Relaxed surfaces of ZrNb3N6 (P21/m)

Miller indices refer to the conventional cell with roughly a = 8.6 Å, b = 3.1 Å, c = 8.8 Å, beta = 108.0°. A slab's termination, or an adsorbate's site, needn't be the most stable one. Unless it was free, the lattice is the bulk crystal's, which may come from another functional.

A (30-1) slab (48 N, 24 Nb and 8 Zr atoms), relaxed in r2SCAN:
80
Lattice="3.0858 0 0 0 24.9231 0 0 0 26.0375" pbc="T T F"
N 0.771 3.815 7.668
N 2.314 6.719 7.731
N 2.314 0.929 7.829
N 2.314 16.4 7.819
N 2.314 13.044 8.184
N 2.314 10.276 8.297
Nb 0.771 5.695 8.44
Nb 2.314 2.845 8.544
N 0.771 22.838 8.541
Nb 0.771 11.817 8.579
Zr 0.771 15.291 8.573
Nb 0.771 0.081 8.834
N 0.771 19.933 8.755
Nb 2.314 21.51 8.844
Nb 2.314 8.495 9.011
Zr 2.314 18.194 8.961
N 0.771 1.988 9.846
N 2.314 4.782 9.756
N 0.771 7.512 9.772
N 0.771 16.985 10.014
N 2.314 24.597 10.314
N 2.314 14.666 10.352
N 0.771 11.897 10.553
N 2.314 21.633 10.754
N 2.314 9.255 10.941
N 2.314 18.851 11.111
Nb 0.771 20.126 11.341
Nb 0.771 13.915 11.446
Zr 0.771 23.369 11.403
Zr 2.314 1.677 11.607
Nb 2.314 16.79 11.577
Nb 2.314 4.846 11.732
Nb 0.771 8.191 11.867
Nb 2.314 11.127 11.917
N 0.771 3.403 12.018
N 0.771 6.2 12.092
N 0.771 15.649 12.512
N 0.771 0.317 12.611
N 2.314 13.097 12.706
N 0.771 10.234 12.99
N 2.314 22.952 13.048
N 0.771 20.088 13.331
N 2.314 7.945 13.426
N 2.314 17.537 13.526
N 2.314 2.063 13.945
N 2.314 4.859 14.02
Nb 0.771 22.059 14.121
Nb 2.314 0.071 14.17
Nb 0.771 3.417 14.305
Zr 0.771 6.585 14.431
Nb 0.771 16.395 14.461
Zr 2.314 9.817 14.634
Nb 2.314 19.271 14.591
Nb 2.314 13.06 14.697
N 0.771 14.334 14.926
N 0.771 23.931 15.097
N 0.771 11.553 15.283
N 2.314 21.289 15.485
N 0.771 8.588 15.723
N 0.771 18.52 15.685
N 2.314 16.2 16.023
N 2.314 6.275 16.191
N 2.314 0.75 16.266
N 0.771 3.481 16.281
Nb 0.771 24.69 17.026
Zr 0.771 14.991 17.077
Nb 2.314 8.181 17.203
Nb 0.771 11.675 17.193
N 2.314 13.252 17.283
Nb 0.771 5.417 17.494
N 2.314 10.348 17.496
Zr 2.314 17.895 17.465
Nb 2.314 21.368 17.458
Nb 2.314 2.568 17.597
N 0.771 22.91 17.741
N 0.771 20.141 17.853
N 0.771 7.333 18.209
N 0.771 16.785 18.218
N 0.771 1.543 18.306
N 2.314 4.448 18.369

A (30-1) slab with N2Zr2 beyond the crystal's formula (50 N, 24 Nb and 10 Zr atoms), relaxed in r2SCAN:
84
Lattice="3.0858 0 0 0 24.9231 0 0 0 28.7813" pbc="T T F"
N 0.771 19.937 7.534
N 2.314 17.14 7.662
N 2.314 8.162 7.934
Nb 2.314 19.064 8.204
N 0.771 14.316 8.477
Zr 0.771 7.123 8.824
N 0.771 11.509 8.822
Nb 0.771 16.431 8.77
Nb 2.314 13.067 8.874
Zr 2.314 9.885 9.09
N 0.771 18.307 9.752
N 2.314 6.155 10.207
N 0.771 8.652 10.19
N 2.314 16.081 10.273
N 0.771 3.506 10.56
N 2.314 0.697 10.716
N 2.314 13.22 10.787
N 2.314 10.473 11.246
Nb 2.314 2.597 11.395
Nb 0.771 11.752 11.438
Zr 0.771 14.968 11.416
Zr 2.314 18.133 11.425
Nb 0.771 5.421 11.457
N 0.771 22.76 11.536
Nb 2.314 8.396 11.728
Nb 0.771 24.798 11.74
N 0.771 20.01 11.763
Nb 2.314 21.43 11.84
N 0.771 7.175 12.549
N 0.771 16.862 12.558
N 2.314 4.502 12.666
N 0.771 1.761 12.761
N 2.314 14.603 13.055
N 2.314 24.418 13.285
N 0.771 11.71 13.39
N 2.314 9.08 13.649
N 2.314 18.673 13.722
N 2.314 21.493 13.767
Nb 0.771 13.722 14.103
Nb 2.314 16.668 14.155
Nb 0.771 19.895 14.162
Zr 2.314 1.441 14.427
Zr 0.771 23.211 14.354
Nb 2.314 4.757 14.619
Nb 0.771 7.984 14.626
Nb 2.314 10.93 14.679
N 0.771 3.159 15.014
N 0.771 5.979 15.059
N 0.771 15.572 15.132
N 2.314 12.942 15.391
N 0.771 0.234 15.496
N 0.771 10.049 15.726
N 2.314 22.891 16.021
N 0.771 20.15 16.115
N 2.314 7.79 16.223
N 2.314 17.477 16.233
Nb 0.771 3.222 16.941
N 2.314 4.642 17.019
Nb 2.314 24.777 17.041
Nb 0.771 16.256 17.053
N 2.314 1.892 17.245
Nb 2.314 12.9 17.344
Nb 2.314 19.231 17.324
Zr 0.771 6.519 17.357
Zr 2.314 9.684 17.365
Nb 0.771 22.056 17.386
N 0.771 14.179 17.535
N 0.771 11.432 17.994
N 0.771 23.955 18.065
N 2.314 21.146 18.222
N 0.771 8.571 18.508
N 2.314 16 18.591
N 0.771 18.497 18.575
N 2.314 6.345 19.029
Zr 0.771 14.767 19.691
Nb 0.771 11.586 19.907
Nb 2.314 8.221 20.011
N 2.314 13.143 19.96
Zr 2.314 17.529 19.957
N 2.314 10.337 20.305
Nb 0.771 5.588 20.577
N 0.771 16.49 20.847
N 0.771 7.512 21.119
N 2.314 4.715 21.247

A (30-1) slab with N14Nb8 beyond the crystal's formula (50 N, 26 Nb and 6 Zr atoms), relaxed in r2SCAN:
82
Lattice="3.0858 0 0 0 24.9231 0 0 0 28.8961" pbc="T T F"
N 0.771 3.47 7.502
N 2.314 0.61 7.823
N 2.314 6.251 7.758
Nb 0.771 5.319 8.329
Nb 2.314 2.584 8.436
N 0.771 22.757 8.741
Nb 0.771 24.798 8.852
Nb 2.314 21.426 9.073
N 0.771 20.062 9.166
N 2.314 4.315 9.669
N 0.771 1.786 9.809
N 2.314 24.454 10.431
N 0.771 12.009 10.634
N 2.314 14.884 10.695
N 2.314 9.146 10.814
N 2.314 21.427 10.976
N 2.314 18.364 11.124
Nb 0.771 19.753 11.114
Nb 0.771 13.829 11.444
Zr 2.314 1.626 11.526
Nb 2.314 4.857 11.514
N 0.771 6.285 11.533
Nb 2.314 11.062 11.549
Zr 0.771 23.242 11.49
Nb 0.771 8.288 11.769
N 0.771 3.424 11.929
Nb 2.314 16.575 11.895
N 0.771 0.291 12.609
N 2.314 12.956 12.747
N 0.771 15.646 12.738
N 0.771 10.232 12.832
N 2.314 22.892 13.143
N 2.314 7.917 13.331
N 0.771 20.199 13.339
N 2.314 2.117 13.837
N 2.314 4.952 13.819
N 2.314 17.453 13.784
Nb 2.314 0.124 14.12
Nb 0.771 3.478 14.1
Zr 0.771 6.646 14.354
Nb 0.771 22.109 14.393
Zr 2.314 9.879 14.543
Nb 2.314 19.34 14.503
Nb 2.314 13.047 14.796
Nb 0.771 16.401 14.776
N 0.771 11.573 15.077
N 0.771 14.408 15.06
N 0.771 23.995 15.112
N 0.771 8.608 15.565
N 2.314 21.249 15.557
N 0.771 18.556 15.753
N 0.771 3.569 16.149
N 2.314 6.293 16.064
N 2.314 0.879 16.158
N 2.314 16.234 16.287
N 2.314 13.102 16.967
Nb 0.771 24.873 17.001
Nb 2.314 8.237 17.128
Nb 0.771 5.463 17.348
N 2.314 10.24 17.363
Nb 0.771 11.668 17.382
Zr 0.771 14.899 17.37
Zr 2.314 18.206 17.406
Nb 2.314 2.696 17.452
Nb 2.314 21.695 17.782
N 0.771 23.084 17.772
N 0.771 20.021 17.92
N 0.771 7.379 18.082
N 0.771 1.641 18.201
N 2.314 4.516 18.262
N 0.771 16.994 18.465
N 2.314 14.739 19.087
N 0.771 12.21 19.227
N 2.314 21.386 19.73
Nb 0.771 20.022 19.823
Nb 2.314 16.651 20.044
N 2.314 18.691 20.156
Nb 0.771 13.941 20.46
Nb 2.314 11.206 20.567
N 0.771 10.274 21.138
N 0.771 15.915 21.073
N 2.314 13.055 21.395

A (30-1) slab with N4NbZr3 beyond the crystal's formula (46 N, 22 Nb and 10 Zr atoms), relaxed in r2SCAN:
78
Lattice="3.0858 0 0 0 24.9231 0 0 0 28.7813" pbc="T T F"
N 2.314 8.391 7.796
N 2.314 17.18 7.78
N 0.771 14.531 8.436
Zr 0.771 7.318 8.645
Nb 0.771 16.525 8.663
N 0.771 11.708 8.803
Nb 2.314 13.243 8.884
Zr 2.314 10.084 9.004
N 2.314 6.198 9.93
N 0.771 8.801 10.066
N 2.314 16.495 10.44
N 0.771 3.48 10.478
N 2.314 0.663 10.701
N 2.314 13.439 10.787
Nb 0.771 5.424 11.158
N 2.314 10.633 11.177
Nb 2.314 2.528 11.335
Nb 0.771 11.91 11.4
Zr 0.771 15.149 11.504
N 0.771 22.678 11.529
Nb 2.314 8.504 11.594
N 0.771 19.831 11.639
Zr 2.314 18.162 11.83
Nb 2.314 21.327 11.842
Nb 0.771 24.73 11.765
N 0.771 7.253 12.31
N 2.314 4.624 12.462
N 0.771 1.774 12.725
N 0.771 16.92 12.829
N 2.314 14.679 13.125
N 2.314 24.4 13.284
N 0.771 11.751 13.368
N 2.314 9.148 13.495
N 2.314 21.442 13.783
N 2.314 18.706 14
Nb 0.771 13.707 14.111
Zr 2.314 1.441 14.409
Nb 2.314 4.71 14.365
Nb 0.771 7.99 14.365
Nb 2.314 16.662 14.417
Nb 0.771 19.942 14.416
Zr 0.771 23.211 14.372
Nb 2.314 10.945 14.67
N 0.771 5.946 14.781
N 0.771 3.21 14.998
N 0.771 15.504 15.286
N 2.314 12.902 15.414
N 0.771 0.252 15.498
N 0.771 9.973 15.656
N 2.314 7.732 15.952
N 2.314 22.878 16.056
N 0.771 20.028 16.319
N 2.314 17.399 16.471
Nb 0.771 3.325 16.939
Zr 0.771 6.49 16.951
Nb 2.314 24.845 17.016
N 2.314 4.821 17.142
Nb 0.771 16.148 17.187
N 2.314 1.974 17.252
Zr 2.314 9.503 17.277
Nb 2.314 12.742 17.382
Nb 0.771 22.124 17.446
N 0.771 14.019 17.605
Nb 2.314 19.228 17.623
N 0.771 11.213 17.994
N 0.771 23.989 18.08
N 0.771 8.157 18.342
N 2.314 21.173 18.303
N 2.314 15.851 18.715
N 0.771 18.454 18.852
Zr 0.771 14.568 19.777
Nb 0.771 11.409 19.898
N 2.314 12.944 19.979
Nb 2.314 8.128 20.119
Zr 2.314 17.334 20.136
N 2.314 10.121 20.346
N 0.771 7.472 21.001
N 0.771 16.261 20.986

A (30-1) slab with N4Zr2 beyond the crystal's formula (52 N, 24 Nb and 10 Zr atoms), relaxed in r2SCAN:
86
Lattice="3.0858 0 0 0 24.9231 0 0 0 28.7813" pbc="T T F"
N 0.771 19.775 7.251
N 2.314 17.101 7.736
N 2.314 8.087 7.873
Nb 2.314 19.31 8.215
N 0.771 14.257 8.543
Zr 0.771 7.066 8.766
N 0.771 11.464 8.818
Nb 0.771 16.587 8.784
Nb 2.314 13.089 8.891
Zr 2.314 9.83 9.015
N 2.314 20.744 9.654
N 0.771 18.253 9.821
N 0.771 8.612 10.092
N 2.314 6.13 10.208
N 2.314 16.037 10.396
N 0.771 3.45 10.524
N 2.314 0.629 10.711
N 2.314 13.152 10.832
N 2.314 10.386 11.169
Nb 2.314 21.383 11.308
Nb 2.314 2.516 11.4
Nb 0.771 5.267 11.449
Nb 0.771 11.665 11.396
Zr 0.771 14.971 11.431
Zr 2.314 18.178 11.424
N 0.771 22.758 11.499
Nb 2.314 8.318 11.659
Nb 0.771 24.691 11.694
N 0.771 19.888 11.95
N 0.771 7.199 12.471
N 2.314 4.538 12.588
N 0.771 1.755 12.736
N 0.771 16.839 12.66
N 2.314 14.503 13.111
N 0.771 11.793 13.332
N 2.314 24.399 13.283
N 2.314 9.047 13.596
N 2.314 18.665 13.922
N 2.314 21.476 13.872
Nb 0.771 20.069 13.963
Nb 2.314 16.732 14.208
Nb 0.771 13.795 14.279
Zr 2.314 1.46 14.431
Zr 0.771 23.192 14.35
Nb 2.314 10.857 14.503
Nb 0.771 7.92 14.573
Nb 2.314 4.583 14.819
N 0.771 3.176 14.909
N 0.771 5.987 14.86
N 0.771 15.605 15.186
N 2.314 12.859 15.449
N 0.771 0.253 15.499
N 0.771 10.149 15.67
N 2.314 22.897 16.046
N 2.314 7.813 16.121
N 0.771 20.114 16.194
N 2.314 17.453 16.31
N 2.314 4.764 16.832
Nb 0.771 16.334 17.122
Nb 2.314 24.885 17.088
N 2.314 1.894 17.283
Nb 2.314 19.385 17.333
Zr 0.771 6.474 17.357
Zr 2.314 9.681 17.35
Nb 2.314 12.987 17.386
Nb 0.771 22.136 17.381
Nb 0.771 3.269 17.473
N 0.771 14.266 17.612
N 0.771 11.5 17.949
N 0.771 24.023 18.07
N 2.314 21.202 18.257
N 0.771 8.616 18.385
N 0.771 18.522 18.573
N 2.314 16.041 18.689
N 2.314 6.4 18.96
N 0.771 3.909 19.127
Zr 0.771 14.822 19.767
Nb 0.771 11.563 19.891
Nb 2.314 8.065 19.997
N 2.314 13.188 19.963
Zr 2.314 17.586 20.015
N 2.314 10.395 20.239
Nb 0.771 5.342 20.566
N 0.771 16.565 20.908
N 0.771 7.551 21.045
N 2.314 4.877 21.53

A (30-1) slab with N20Nb12 beyond the crystal's formula (44 N, 24 Nb and 4 Zr atoms), relaxed in r2SCAN:
72
Lattice="3.0858 0 0 0 24.9231 0 0 0 26.0375" pbc="T T F"
N 0.766 3.739 7.716
N 2.309 6.629 7.723
N 2.321 12.301 7.723
N 2.307 0.88 7.925
N 0.767 9.58 8.226
Nb 0.763 5.64 8.513
Nb 0.778 11.545 8.469
Nb 2.314 2.841 8.618
Nb 2.31 8.37 8.845
N 0.749 22.963 8.808
Nb 0.768 0.084 8.915
N 0.745 20.238 9.133
Nb 2.293 21.595 9.092
N 2.31 4.699 9.783
N 0.765 7.329 9.81
N 0.761 1.969 9.938
N 0.789 11.996 10.484
N 2.371 14.889 10.494
N 2.302 24.615 10.491
N 2.308 9.285 10.775
N 2.285 18.482 10.965
N 2.293 21.535 10.983
Nb 0.732 19.824 11.076
Nb 0.942 13.89 11.339
Zr 0.759 23.354 11.505
Nb 2.36 16.642 11.613
Zr 2.304 1.648 11.674
Nb 0.764 8.175 11.747
Nb 2.298 4.846 11.775
Nb 2.321 11.12 11.752
N 0.763 3.397 12.05
N 0.76 6.18 12.089
N 0.835 15.685 12.501
N 0.762 0.289 12.75
N 2.258 13.016 12.677
N 0.768 10.279 12.894
N 2.31 22.907 13.144
N 2.305 7.973 13.288
N 0.715 20.17 13.361
N 2.378 17.501 13.537
N 2.303 2.083 13.948
N 2.306 4.866 13.988
Nb 2.307 0.088 14.291
Nb 0.755 3.416 14.262
Nb 0.778 22.066 14.286
Zr 0.761 6.614 14.364
Nb 0.817 16.543 14.424
Zr 2.302 9.832 14.532
Nb 2.485 19.296 14.699
Nb 2.275 13.361 14.962
N 0.751 11.65 15.054
N 0.742 14.704 15.073
N 0.765 23.901 15.263
N 0.759 8.57 15.547
N 0.829 18.297 15.544
N 2.332 21.189 15.554
N 2.304 6.293 16.1
N 2.308 0.934 16.228
N 0.767 3.563 16.255
Nb 0.75 11.59 16.946
N 2.288 12.948 16.904
Nb 2.311 8.178 17.122
N 2.292 10.222 17.23
Nb 0.767 24.815 17.192
Nb 0.772 5.422 17.419
Nb 2.306 2.623 17.524
Nb 2.32 21.641 17.569
N 2.31 23.606 17.811
N 0.764 7.382 18.112
N 0.766 1.633 18.315
N 2.309 4.523 18.321
N 0.778 20.885 18.314

A (30-1) slab (48 N, 24 Nb and 8 Zr atoms), relaxed in r2SCAN:
80
Lattice="3.0858 0 0 0 24.9231 0 0 0 28.5563" pbc="T T F"
N 0.771 3.411 7.44
N 2.314 0.616 7.571
Nb 2.314 2.538 8.108
N 0.771 22.699 8.367
N 0.771 19.911 8.716
Nb 0.771 24.843 8.691
Nb 2.314 21.485 8.781
Zr 2.314 18.284 9.121
N 0.771 1.771 9.659
N 0.771 17.075 9.939
N 2.314 24.467 10.181
N 2.314 14.666 10.411
N 0.771 11.932 10.457
N 2.314 9.088 10.619
N 2.314 21.613 10.705
N 2.314 18.855 11.125
Zr 2.314 1.624 11.348
Nb 2.314 11.07 11.321
Nb 0.771 13.9 11.262
Nb 0.771 20.165 11.346
Zr 0.771 23.386 11.347
N 0.771 6.255 11.399
Nb 2.314 16.691 11.505
N 0.771 3.503 11.638
Nb 0.771 8.304 11.586
Nb 2.314 4.931 11.71
N 0.771 0.349 12.474
N 0.771 15.571 12.484
N 2.314 12.809 12.606
N 0.771 10.154 12.655
N 2.314 23 12.978
N 2.314 7.891 13.178
N 0.771 20.135 13.271
N 2.314 17.462 13.486
N 2.314 2.166 13.626
N 2.314 4.999 13.635
Nb 2.314 0.156 14.093
Nb 0.771 3.399 14.058
Nb 0.771 22.185 14.072
Zr 0.771 6.694 14.245
Zr 2.314 9.831 14.311
Nb 2.314 13.126 14.499
Nb 0.771 16.369 14.463
Nb 2.314 19.263 14.485
N 0.771 11.526 14.921
N 0.771 14.359 14.93
N 0.771 23.986 15.07
N 2.314 21.313 15.285
N 0.771 8.634 15.378
N 0.771 18.449 15.578
N 2.314 6.371 15.901
N 0.771 3.716 15.95
N 2.314 0.954 16.072
N 2.314 16.176 16.083
Nb 0.771 11.594 16.846
N 2.314 13.022 16.918
Nb 2.314 8.221 16.971
Nb 0.771 24.757 17.051
Nb 0.771 5.455 17.236
N 2.314 10.27 17.157
Zr 0.771 14.901 17.208
Zr 2.314 18.062 17.209
Nb 2.314 21.283 17.21
Nb 2.314 2.625 17.294
N 0.771 22.593 17.431
N 0.771 7.437 17.937
N 0.771 19.835 17.851
N 0.771 1.859 18.145
N 2.314 4.593 18.1
N 0.771 16.981 18.375
N 2.314 24.373 18.618
N 2.314 14.754 18.897
Zr 0.771 23.164 19.435
Nb 0.771 19.963 19.775
N 2.314 21.537 19.84
Nb 2.314 16.605 19.865
N 2.314 18.75 20.189
Nb 0.771 13.987 20.448
N 0.771 15.909 20.986
N 2.314 13.114 21.116

A (30-1) slab with N2NbZr beyond the crystal's formula (44 N, 22 Nb and 8 Zr atoms), relaxed in r2SCAN:
74
Lattice="3.0858 0 0 0 24.9231 0 0 0 28.2045" pbc="T T F"
N 2.314 0.699 7.535
N 0.771 22.968 8.158
Nb 0.771 0.036 8.413
N 0.771 20.158 8.539
Nb 2.314 21.697 8.626
Zr 2.314 18.542 8.898
N 0.771 17.259 9.658
N 2.314 14.704 9.993
N 0.771 11.888 10.173
N 2.314 24.915 10.187
N 2.314 9.06 10.417
N 2.314 21.876 10.536
Nb 0.771 13.91 10.816
N 2.314 19.063 10.903
Nb 2.314 10.998 11.041
Nb 0.771 20.37 11.14
Nb 2.314 16.792 11.163
N 0.771 6.168 11.256
Zr 0.771 23.583 11.265
N 0.771 3.321 11.365
Nb 0.771 8.261 11.455
Zr 2.314 1.658 11.588
Nb 2.314 4.833 11.552
N 0.771 15.626 12.057
N 2.314 12.901 12.212
N 0.771 10.158 12.437
N 0.771 0.411 12.583
N 2.314 23.09 12.887
N 2.314 7.88 12.994
N 2.314 17.513 13.136
N 0.771 20.177 13.083
N 2.314 4.941 13.49
N 2.314 2.195 13.744
Nb 0.771 22.147 13.884
Nb 0.771 16.382 14.009
Nb 0.771 3.449 14.141
Zr 0.771 6.694 14.085
Zr 2.314 9.831 14.119
Nb 2.314 13.076 14.064
Nb 2.314 0.144 14.195
Nb 2.314 19.301 14.321
N 0.771 14.33 14.461
N 0.771 11.584 14.715
N 2.314 21.271 15.122
N 0.771 23.935 15.069
N 0.771 8.645 15.21
N 0.771 18.358 15.318
N 2.314 16.114 15.622
N 2.314 6.367 15.768
N 0.771 3.624 15.992
N 2.314 0.899 16.148
Zr 0.771 14.867 16.617
Nb 2.314 8.264 16.749
Nb 0.771 11.692 16.652
N 2.314 13.204 16.84
N 2.314 10.357 16.949
Zr 2.314 17.865 16.939
Nb 0.771 24.656 17.041
Nb 2.314 21.078 17.064
Nb 0.771 5.527 17.164
N 0.771 22.385 17.301
Nb 2.314 2.615 17.388
N 0.771 19.572 17.669
N 0.771 7.465 17.787
N 2.314 4.637 18.031
N 0.771 16.533 18.017
N 0.771 1.821 18.211
N 2.314 24.189 18.547
Zr 0.771 22.906 19.307
Nb 0.771 19.751 19.579
N 2.314 21.29 19.665
Nb 2.314 16.489 19.792
N 2.314 18.48 20.047
N 0.771 15.826 20.669

A (30-1) slab with N4Nb2 beyond the crystal's formula (52 N, 26 Nb and 8 Zr atoms), relaxed in r2SCAN:
86
Lattice="3.0858 0 0 0 24.9231 0 0 0 28.8961" pbc="T T F"
N 0.771 3.716 7.739
N 2.314 0.739 7.893
N 2.314 6.476 8.391
Nb 2.314 2.749 8.509
N 0.771 22.775 8.617
Nb 0.771 5.523 8.915
N 0.771 19.991 8.872
Nb 0.771 0.066 8.955
Nb 2.314 21.581 8.989
Zr 2.314 18.335 9.194
N 0.771 1.819 9.927
N 2.314 4.167 9.93
N 0.771 17.082 9.949
N 0.771 11.882 10.514
N 2.314 14.653 10.503
N 2.314 24.514 10.485
N 2.314 9.024 10.747
N 2.314 21.627 10.931
N 0.771 6.229 11.212
N 2.314 18.839 11.195
Nb 0.771 13.797 11.316
Nb 2.314 11.019 11.419
Nb 2.314 16.626 11.514
Nb 0.771 20.139 11.479
Zr 0.771 23.436 11.623
Zr 2.314 1.706 11.677
Nb 2.314 4.869 11.689
Nb 0.771 8.243 11.703
N 0.771 3.438 12.111
N 0.771 15.582 12.508
N 2.314 12.78 12.642
N 0.771 10.133 12.742
N 0.771 0.381 12.783
N 2.314 22.999 13.248
N 2.314 7.815 13.307
N 0.771 20.24 13.387
N 2.314 17.441 13.527
N 2.314 5.024 13.902
N 2.314 2.186 14.01
Nb 0.771 3.497 14.281
Nb 2.314 0.216 14.382
Zr 2.314 9.851 14.4
Nb 0.771 22.275 14.441
Zr 0.771 6.674 14.496
Nb 0.771 16.309 14.514
Nb 2.314 19.173 14.455
Nb 2.314 13.028 14.615
N 0.771 14.339 14.886
N 0.771 11.501 14.994
N 0.771 24.008 15.369
N 2.314 21.208 15.509
N 0.771 8.71 15.589
N 0.771 18.449 15.648
N 2.314 16.144 16.113
N 2.314 6.392 16.154
N 0.771 3.745 16.254
N 2.314 0.943 16.388
N 2.314 13.087 16.785
Nb 2.314 8.282 17.194
Nb 0.771 11.656 17.207
Zr 0.771 14.82 17.219
Zr 2.314 18.013 17.273
Nb 2.314 21.309 17.417
Nb 0.771 24.822 17.382
Nb 0.771 5.506 17.477
Nb 2.314 2.728 17.58
N 2.314 10.296 17.685
N 0.771 22.609 17.701
N 0.771 19.821 17.965
N 0.771 7.501 18.149
N 0.771 1.872 18.393
N 2.314 4.643 18.382
N 0.771 16.934 18.411
N 2.314 24.366 18.947
N 0.771 12.358 18.966
N 2.314 14.706 18.969
Zr 0.771 23.113 19.702
Nb 2.314 16.459 19.941
Nb 0.771 19.867 19.907
Nb 2.314 11.002 19.981
N 2.314 21.457 20.024
N 2.314 18.673 20.279
Nb 0.771 13.776 20.387
N 0.771 10.049 20.505
N 0.771 15.786 21.004
N 2.314 12.809 21.157

A (30-1) slab with N6NbZr3 beyond the crystal's formula (48 N, 22 Nb and 10 Zr atoms), relaxed in r2SCAN:
80
Lattice="3.0858 0 0 0 24.9231 0 0 0 28.7813" pbc="T T F"
N 2.314 16.822 7.62
N 2.314 8.054 7.878
N 0.771 14.187 8.525
Nb 0.771 16.641 8.686
Zr 0.771 7.043 8.771
N 0.771 11.403 8.799
Nb 2.314 13.058 8.874
Zr 2.314 9.814 9.018
N 0.771 18.219 9.891
N 0.771 8.573 10.117
N 2.314 6.12 10.227
N 2.314 15.969 10.383
N 0.771 3.476 10.547
N 2.314 0.658 10.716
N 2.314 13.102 10.831
N 2.314 10.365 11.16
Zr 0.771 14.965 11.344
Zr 2.314 18.1 11.278
Nb 2.314 2.587 11.408
Nb 0.771 11.627 11.409
Nb 0.771 5.379 11.469
N 0.771 22.785 11.472
Nb 2.314 8.297 11.649
Nb 0.771 24.765 11.697
N 0.771 20.077 11.771
Nb 2.314 21.429 11.831
N 0.771 7.119 12.538
N 0.771 16.765 12.643
N 2.314 4.457 12.665
N 0.771 1.761 12.755
N 2.314 14.456 13.138
N 0.771 11.778 13.336
N 2.314 24.41 13.286
N 2.314 9.054 13.581
N 2.314 18.692 13.71
N 2.314 21.516 13.763
Nb 2.314 16.707 14.138
Nb 0.771 19.899 14.136
Nb 0.771 13.844 14.305
Zr 2.314 1.442 14.411
Zr 0.771 23.21 14.37
Nb 2.314 10.808 14.476
Nb 2.314 4.753 14.645
Nb 0.771 7.945 14.643
N 0.771 3.136 15.018
N 0.771 5.96 15.071
N 0.771 15.598 15.201
N 2.314 12.874 15.446
N 0.771 0.242 15.495
N 0.771 10.196 15.644
N 2.314 22.891 16.026
N 2.314 7.887 16.138
N 0.771 20.195 16.117
N 2.314 17.533 16.244
Nb 0.771 3.223 16.951
N 2.314 4.575 17.011
Nb 0.771 16.355 17.133
Nb 2.314 24.81 17.084
N 2.314 1.867 17.309
Nb 2.314 19.273 17.312
Zr 2.314 9.687 17.437
Nb 2.314 13.025 17.372
Nb 0.771 22.065 17.373
Zr 0.771 6.552 17.503
N 0.771 14.287 17.622
N 0.771 11.551 17.95
N 0.771 23.994 18.065
N 2.314 21.176 18.234
N 0.771 8.683 18.398
N 0.771 18.532 18.554
N 2.314 16.079 18.665
N 2.314 6.433 18.89
Zr 0.771 14.838 19.763
Nb 0.771 11.594 19.908
N 2.314 13.249 19.982
Zr 2.314 17.609 20.011
Nb 2.314 8.011 20.095
N 2.314 10.465 20.256
N 0.771 16.598 20.904
N 0.771 7.831 21.162

A (30-1) slab with N8Zr4 beyond the crystal's formula (44 N, 18 Nb and 10 Zr atoms), relaxed in r2SCAN:
72
Lattice="3.0858 0 0 0 24.9231 0 0 0 28.7813" pbc="T T F"
N 2.314 7.918 7.88
Zr 0.771 6.965 8.761
Zr 2.314 9.777 9.025
N 0.771 11.148 9.04
N 0.771 8.455 10.157
N 2.314 6.012 10.293
N 2.314 15.852 10.515
N 0.771 3.482 10.58
N 2.314 0.716 10.717
N 0.771 19.009 10.752
Nb 0.771 11.758 10.924
N 2.314 13.057 10.95
N 2.314 10.289 11.226
N 0.771 20.229 11.182
Nb 2.314 2.611 11.43
Zr 0.771 14.804 11.447
Zr 2.314 17.623 11.384
N 0.771 22.872 11.378
Nb 0.771 5.397 11.512
Nb 2.314 8.344 11.663
Nb 2.314 21.629 11.678
Nb 0.771 24.847 11.728
N 0.771 7.142 12.554
N 2.314 4.484 12.723
N 0.771 16.736 12.709
N 0.771 1.782 12.789
N 0.771 11.887 13.305
N 2.314 14.499 13.264
N 2.314 24.417 13.278
N 2.314 9.023 13.561
N 2.314 18.745 13.653
N 2.314 21.545 13.681
Nb 0.771 19.952 14.09
Nb 2.314 16.657 14.206
Nb 2.314 10.961 14.305
Zr 0.771 23.197 14.348
Zr 2.314 1.455 14.433
Nb 0.771 13.691 14.476
Nb 0.771 7.995 14.575
Nb 2.314 4.7 14.691
N 0.771 3.107 15.101
N 0.771 5.907 15.128
N 0.771 15.629 15.221
N 0.771 0.235 15.503
N 0.771 10.153 15.517
N 2.314 12.765 15.477
N 2.314 22.87 15.992
N 2.314 7.916 16.072
N 0.771 20.168 16.059
N 2.314 17.51 16.227
Nb 0.771 3.023 17.103
Nb 0.771 16.308 17.118
Nb 2.314 24.728 17.053
Zr 2.314 9.848 17.334
Nb 2.314 19.255 17.269
N 2.314 1.78 17.403
Zr 0.771 7.029 17.397
Nb 0.771 22.041 17.351
N 2.314 4.423 17.6
N 0.771 14.363 17.555
N 0.771 11.595 17.831
Nb 2.314 12.894 17.858
N 2.314 5.644 18.029
N 0.771 23.936 18.065
N 2.314 21.17 18.201
N 0.771 8.8 18.266
N 0.771 18.64 18.489
N 2.314 16.197 18.624
N 2.314 13.504 19.741
Zr 0.771 14.875 19.756
Zr 2.314 17.687 20.021
N 0.771 16.734 20.901
